Relaxed point defects in Hf2Zr2TiC3N2 (Cm)

Each is one defect in a periodic cell, named by the atoms that it adds and removes. Nearby atoms may have rearranged, and its site needn't be the most stable one. Unless it was free, the lattice is the bulk crystal's, which may come from another functional.

Cu in place of one Hf atom (C24CuHf15N16Ti8Zr16), relaxed in r2SCAN:
80
Lattice="3.8396 -6.454 -6.918 -3.8396 -6.454 6.918 -3.0148 0 -13.8296" pbc="T T T"
Cu -0.386 -6.454 -14.63
C -1.573 -8.103 -14.509
C -1.573 -4.805 -14.509
Hf -3.014 0 -13.825
C 0.852 -6.454 -13.086
Ti -0.586 -8.068 -12.528
Ti -0.586 -4.84 -12.528
C -1.978 -9.684 -11.805
C -1.984 -6.454 -11.809
C -1.978 -3.224 -11.805
Zr -3.487 -11.318 -11.098
Zr -3.475 -8.073 -11.125
Zr 1.872 -6.454 -11.138
Zr -3.475 -4.835 -11.125
Zr -3.487 -1.59 -11.098
N 0.423 -8.061 -10.393
N 0.423 -4.847 -10.393
Zr -1.008 -9.671 -9.74
Zr -1.014 -6.454 -9.738
Zr -1.008 -3.237 -9.74
N -2.415 -11.216 -9.067
N -2.415 -1.693 -9.067
N -2.49 -8.061 -9.016
N 2.856 -6.454 -9.018
N -2.49 -4.847 -9.016
Hf -3.949 -9.738 -8.284
Hf 1.4 -8.063 -8.268
Hf -3.952 -6.454 -8.272
Hf 1.4 -4.845 -8.268
Hf -3.949 -3.17 -8.284
C -0.03 -9.681 -7.613
C -5.369 -8.071 -7.611
C -0.032 -6.454 -7.622
C -5.369 -4.837 -7.611
C -0.03 -3.227 -7.613
Hf -1.544 -11.31 -6.952
Hf -1.544 -1.598 -6.952
Hf -1.51 -8.071 -6.927
Hf -1.51 -4.837 -6.927
C -3.013 -9.695 -6.248
C 2.344 -8.073 -6.248
C -3.012 -6.454 -6.243
C 2.344 -4.835 -6.248
C -3.013 -3.213 -6.248
Ti 0.916 -9.678 -5.59
Ti -4.436 -8.07 -5.587
Ti 0.915 -6.454 -5.586
Ti -4.436 -4.838 -5.587
Ti 0.916 -3.231 -5.59
C -0.468 -11.291 -4.897
C -0.476 -8.071 -4.894
C -5.82 -6.454 -4.885
C -0.476 -4.838 -4.894
C -0.468 -1.618 -4.897
Zr -1.96 -9.683 -4.22
Zr -1.974 -6.454 -4.211
Zr -1.96 -3.226 -4.22
N 1.846 -6.454 -3.647
N 1.916 -9.672 -3.481
N -3.433 -8.068 -3.483
N -3.433 -4.84 -3.483
N 1.916 -3.236 -3.481
Zr 0.492 -11.283 -2.807
Zr 0.522 -8.034 -2.81
Zr -4.92 -6.454 -2.792
Zr 0.522 -4.874 -2.81
Zr 0.492 -1.625 -2.807
N -0.987 -9.679 -2.095
N -0.987 -6.454 -2.092
N -0.987 -3.229 -2.095
Hf -2.448 -8.069 -1.361
Hf -2.448 -4.839 -1.361
C -3.885 -6.454 -0.699
Hf -0.003 -9.68 0.001
Hf 0.002 -6.454 -0.014
Hf -0.003 -3.228 0.001
C -1.512 -8.067 0.677
C -1.512 -4.841 0.677
Ti -2.931 -6.454 1.321
N -1.928 -6.454 3.439

Cu in place of one Zr atom (C24CuHf16N16Ti8Zr15), relaxed in r2SCAN:
80
Lattice="3.8396 -6.454 -6.918 -3.8396 -6.454 6.918 -3.0148 0 -13.8296" pbc="T T T"
Hf -0.114 -6.454 -15.184
C -1.542 -8.066 -14.518
C -1.542 -4.842 -14.518
Hf -3.008 -6.454 -13.813
C 0.829 -6.454 -13.149
Ti -0.594 -8.074 -12.485
Ti -0.594 -4.834 -12.485
C -1.991 -9.676 -11.794
C -1.987 -6.454 -11.786
C -1.991 -3.232 -11.794
Zr -3.48 -11.293 -11.113
Zr -3.493 -8.063 -11.121
Zr 1.867 -6.454 -11.128
Zr -3.493 -4.845 -11.121
Zr -3.48 -1.615 -11.113
N 0.395 -8.068 -10.391
N 0.395 -4.84 -10.391
Zr -1.041 -9.667 -9.716
Zr -1.032 -6.454 -9.714
Zr -1.041 -3.241 -9.716
N -2.503 -11.294 -9.001
N -2.516 -8.062 -8.993
N 2.845 -6.454 -9.013
N -2.516 -4.846 -8.993
N -2.503 -1.614 -9.001
Hf -3.967 -9.681 -8.256
Hf 1.386 -8.072 -8.273
Hf -3.957 -6.454 -8.25
Hf 1.386 -4.836 -8.273
Hf -3.967 -3.227 -8.256
C -0.036 -9.68 -7.605
C -5.389 -8.071 -7.602
C -0.033 -6.454 -7.602
C -5.389 -4.837 -7.602
C -0.036 -3.228 -7.605
Hf -1.508 -11.292 -6.916
Hf -1.521 -8.059 -6.893
Hf 3.839 -6.454 -6.915
Hf -1.521 -4.849 -6.893
Hf -1.508 -1.616 -6.916
C -3.015 -9.669 -6.227
C 2.34 -8.07 -6.242
C -3.04 -6.454 -6.239
C 2.34 -4.838 -6.242
C -3.015 -3.239 -6.227
Ti 0.908 -9.669 -5.596
Ti -4.413 -8.046 -5.562
Ti 0.925 -6.454 -5.578
Ti -4.413 -4.862 -5.562
Ti 0.908 -3.239 -5.596
C -0.487 -11.287 -4.883
C -0.429 -8.108 -4.901
C -5.81 -6.454 -4.881
C -0.429 -4.8 -4.901
C -0.487 -1.621 -4.883
Cu -1.63 -6.454 -4.708
Zr -1.984 -9.622 -4.201
Zr -1.984 -3.286 -4.201
N 1.904 -9.677 -3.474
N 1.903 -6.454 -3.487
N 1.904 -3.231 -3.474
N -3.506 -8.134 -3.425
N -3.506 -4.774 -3.425
Zr 0.475 -11.282 -2.814
Zr 0.44 -8.033 -2.817
Zr -4.781 -6.454 -2.844
Zr 0.44 -4.875 -2.817
Zr 0.475 -1.626 -2.814
N -0.998 -9.671 -2.093
N -0.998 -3.237 -2.093
N -0.969 -6.454 -1.996
Hf -2.437 -8.043 -1.386
Hf -2.437 -4.865 -1.386
C -3.873 -6.454 -0.694
Hf -0.009 -9.674 0.002
Hf -0.009 -3.234 0.002
C -1.515 -8.068 0.686
C -1.515 -4.84 0.686
Ti -2.919 -6.454 1.321
N -1.938 -6.454 3.454

Cu in place of one Ti atom (C24CuHf16N16Ti7Zr16), relaxed in r2SCAN:
80
Lattice="3.8396 -6.454 -6.918 -3.8396 -6.454 6.918 -3.0148 0 -13.8296" pbc="T T T"
N -1.029 -6.452 -17.142
Hf -0.098 -6.452 -15.159
C -1.532 -8.067 -14.509
C -1.532 -4.837 -14.509
Hf -3.01 -3.234 -13.837
C 0.836 -6.452 -13.129
Ti -0.592 -8.059 -12.5
Ti -0.592 -4.846 -12.499
C -1.984 -9.683 -11.796
C -1.984 -6.452 -11.802
C -1.984 -3.221 -11.796
Zr -3.507 -11.303 -11.134
Zr -3.483 -8.069 -11.129
Zr 1.868 -6.452 -11.112
Zr -3.483 -4.836 -11.129
Zr -3.507 -1.602 -11.134
N 0.393 -8.068 -10.393
N 0.393 -4.836 -10.393
Zr -1.031 -9.677 -9.72
Zr -1.033 -6.452 -9.736
Zr -1.031 -3.227 -9.72
N -2.489 -11.291 -8.994
N -2.508 -8.07 -9.004
N 2.85 -6.452 -8.994
N -2.508 -4.834 -9.004
N -2.489 -1.613 -8.994
Hf -3.947 -9.684 -8.261
Hf 1.389 -8.062 -8.256
Hf -3.947 -6.452 -8.257
Hf 1.388 -4.842 -8.256
Hf -3.947 -3.221 -8.261
C -0.09 -6.452 -7.728
C -0.029 -9.675 -7.6
C -5.371 -8.065 -7.602
C -5.371 -4.839 -7.602
C -0.029 -3.23 -7.6
Hf -1.503 -11.293 -6.904
Hf -1.486 -8.059 -6.893
Hf 3.82 -6.453 -6.906
Hf -1.486 -4.845 -6.893
Hf -1.503 -1.611 -6.904
C -3.007 -9.679 -6.232
C 2.379 -8.121 -6.248
C -2.998 -6.452 -6.229
C 2.38 -4.783 -6.248
C -3.007 -3.226 -6.232
Cu 0.981 -6.452 -5.995
Ti 0.926 -9.668 -5.571
Ti -4.428 -8.069 -5.573
Ti -4.428 -4.836 -5.574
Ti 0.927 -3.237 -5.571
C -0.472 -11.301 -4.877
C -5.822 -6.452 -4.883
C -0.472 -1.604 -4.877
C -0.524 -8.125 -4.839
C -0.525 -4.779 -4.838
Zr -1.981 -9.699 -4.201
Zr -1.928 -6.452 -4.208
Zr -1.981 -3.206 -4.201
N 1.909 -9.678 -3.488
N -3.443 -8.065 -3.475
N -3.443 -4.839 -3.475
N 1.909 -3.227 -3.488
Zr 0.484 -11.288 -2.805
Zr 0.495 -8.045 -2.837
Zr -4.867 -6.452 -2.808
Zr 0.495 -4.86 -2.837
Zr 0.484 -1.616 -2.805
N -0.99 -9.683 -2.087
N -0.986 -6.452 -2.095
N -0.99 -3.221 -2.087
Hf -2.44 -8.068 -1.355
Hf -2.44 -4.836 -1.355
C -3.865 -6.452 -0.685
Hf 0.005 -9.67 -0.008
Hf 0 -6.452 -0.008
C -1.503 -8.058 0.676
C -1.503 -4.846 0.676
Ti -2.918 -6.452 1.333
N -1.932 -6.452 3.437

Cu in place of one C atom (C23CuHf16N16Ti8Zr16), relaxed in r2SCAN:
80
Lattice="3.8396 -6.454 -6.918 -3.8396 -6.454 6.918 -3.0148 0 -13.8296" pbc="T T T"
Hf -0.106 -6.452 -15.186
C -1.547 -8.057 -14.528
C -1.547 -4.847 -14.528
Hf -3.012 -9.683 -13.826
Hf -3.012 -3.222 -13.826
C 0.826 -6.452 -13.148
Ti -0.604 -8.032 -12.496
Ti -0.604 -4.872 -12.496
C -1.965 -9.661 -11.801
C -1.973 -6.452 -11.801
C -1.965 -3.243 -11.801
Zr -3.578 -11.221 -11.087
Zr -3.476 -8.054 -11.128
Zr 1.873 -6.452 -11.122
Zr -3.476 -4.851 -11.128
Zr -3.579 -1.683 -11.087
N 0.406 -8.056 -10.389
N 0.406 -4.849 -10.389
Zr -1.023 -9.688 -9.734
Zr -1.033 -6.452 -9.715
Zr -1.023 -3.216 -9.734
N -2.498 -11.297 -8.997
N -2.503 -8.062 -9.006
N 2.844 -6.452 -9.017
N -2.503 -4.843 -9.006
N -2.498 -1.607 -8.997
Hf -3.949 -9.689 -8.281
Hf 1.365 -8.078 -8.273
Hf 1.365 -4.826 -8.273
Hf -3.949 -3.215 -8.281
Hf -3.969 -6.452 -8.222
C -0.038 -9.682 -7.61
C -5.383 -8.077 -7.614
C -0.044 -6.452 -7.618
C -5.383 -4.828 -7.614
C -0.038 -3.223 -7.61
Hf 3.722 -6.452 -7.055
Hf -1.506 -11.283 -6.9
Hf -1.495 -8.058 -6.92
Hf -1.495 -4.847 -6.92
Hf -1.506 -1.622 -6.9
C 2.327 -8.069 -6.251
C 2.327 -4.835 -6.251
C -2.992 -9.707 -6.244
C -3.015 -6.452 -6.225
C -2.992 -3.197 -6.244
Ti 0.916 -9.671 -5.59
Ti -4.306 -8.281 -5.624
Ti 0.901 -6.452 -5.586
Ti -4.306 -4.624 -5.624
Ti 0.916 -3.233 -5.59
Cu -5.635 -6.452 -4.982
C -0.469 -11.303 -4.881
C -0.473 -8.065 -4.884
C -0.473 -4.839 -4.884
C -0.469 -1.601 -4.881
Zr -1.955 -9.679 -4.198
Zr -2.005 -6.452 -4.217
Zr -1.955 -3.226 -4.198
N 1.903 -9.686 -3.487
N -3.423 -8.083 -3.46
N 1.911 -6.452 -3.476
N -3.423 -4.822 -3.46
N 1.903 -3.219 -3.487
Zr 0.499 -11.268 -2.823
Zr 0.477 -8.043 -2.804
Zr 0.477 -4.862 -2.804
Zr 0.499 -1.636 -2.823
Zr -4.817 -6.452 -2.645
N -0.998 -9.684 -2.089
N -1.001 -6.452 -2.081
N -0.998 -3.221 -2.089
Hf -2.427 -8.08 -1.348
Hf -2.427 -4.824 -1.348
C -3.855 -6.452 -0.665
Hf -0.001 -6.452 0.002
C -1.502 -8.064 0.681
C -1.502 -4.841 0.681
Ti -2.927 -6.452 1.323
N -1.933 -6.452 3.452

Cu in place of one N atom (C24CuHf16N15Ti8Zr16), relaxed in r2SCAN:
80
Lattice="3.8396 -6.454 -6.918 -3.8396 -6.454 6.918 -3.0148 0 -13.8296" pbc="T T T"
Hf 0.812 -6.452 -20.721
Hf -0.066 -6.452 -15.108
C -1.534 -8.072 -14.503
C -1.534 -4.833 -14.503
C 0.844 -6.452 -13.139
Ti -0.593 -8.077 -12.501
Ti -0.593 -4.828 -12.501
C -1.955 -9.657 -11.804
C -1.975 -6.452 -11.801
C -1.955 -3.248 -11.804
Zr -3.377 -11.177 -11.145
Zr -3.488 -8.046 -11.123
Zr 1.869 -6.452 -11.133
Zr -3.488 -4.859 -11.123
Zr -3.377 -1.728 -11.145
N 0.407 -8.056 -10.395
N 0.407 -4.848 -10.395
Zr -1.007 -9.674 -9.71
Zr -1.021 -6.452 -9.728
Zr -1.007 -3.23 -9.71
N -2.474 -11.279 -8.988
N -2.496 -8.057 -9.007
N 2.846 -6.452 -9.008
N -2.496 -4.848 -9.007
N -2.474 -1.626 -8.988
Hf -3.952 -9.685 -8.272
Hf 1.404 -8.075 -8.276
Hf -3.952 -6.452 -8.259
Hf 1.404 -4.829 -8.276
Hf -3.952 -3.219 -8.272
C -0.033 -9.677 -7.607
C -5.374 -8.061 -7.604
C -0.045 -6.452 -7.633
C -5.374 -4.844 -7.604
C -0.033 -3.227 -7.607
Hf -1.496 -11.285 -6.917
Hf -1.519 -8.071 -6.913
Hf -1.519 -4.833 -6.913
Hf -1.496 -1.619 -6.917
C 2.338 -8.075 -6.253
C 2.338 -4.83 -6.253
C -3.011 -9.68 -6.238
C -3.012 -6.452 -6.236
C -3.011 -3.224 -6.238
Ti 0.842 -6.452 -5.721
Ti 0.92 -9.665 -5.582
Ti -4.414 -8.048 -5.595
Ti -4.414 -4.856 -5.595
Ti 0.92 -3.239 -5.582
C -0.473 -11.298 -4.881
C -0.487 -8.079 -4.899
C -5.789 -6.452 -4.886
C -0.487 -4.825 -4.898
C -0.473 -1.607 -4.881
Zr -1.98 -9.68 -4.22
Zr -1.954 -6.452 -4.202
Zr -1.98 -3.225 -4.22
Cu 1.883 -6.452 -3.603
N -3.428 -8.069 -3.473
N -3.428 -4.836 -3.473
Zr 0.494 -11.307 -2.811
Zr -4.867 -6.452 -2.813
Zr 0.494 -1.597 -2.811
Zr 0.397 -8.177 -2.747
Zr 0.397 -4.728 -2.747
N -1.011 -9.704 -2.081
N -1.027 -6.452 -2.067
N -1.011 -3.2 -2.081
Hf -2.45 -8.055 -1.339
Hf -2.449 -4.85 -1.339
C -3.876 -6.452 -0.683
Hf -0.001 -9.679 0.001
Hf 0.007 -6.452 -0.011
Hf -0.001 -3.226 0.001
C -1.507 -8.059 0.683
C -1.507 -4.846 0.683
Ti -2.916 -6.452 1.33
N -1.919 -9.646 3.445
N -1.926 -6.452 3.437
N -1.919 -3.259 3.445
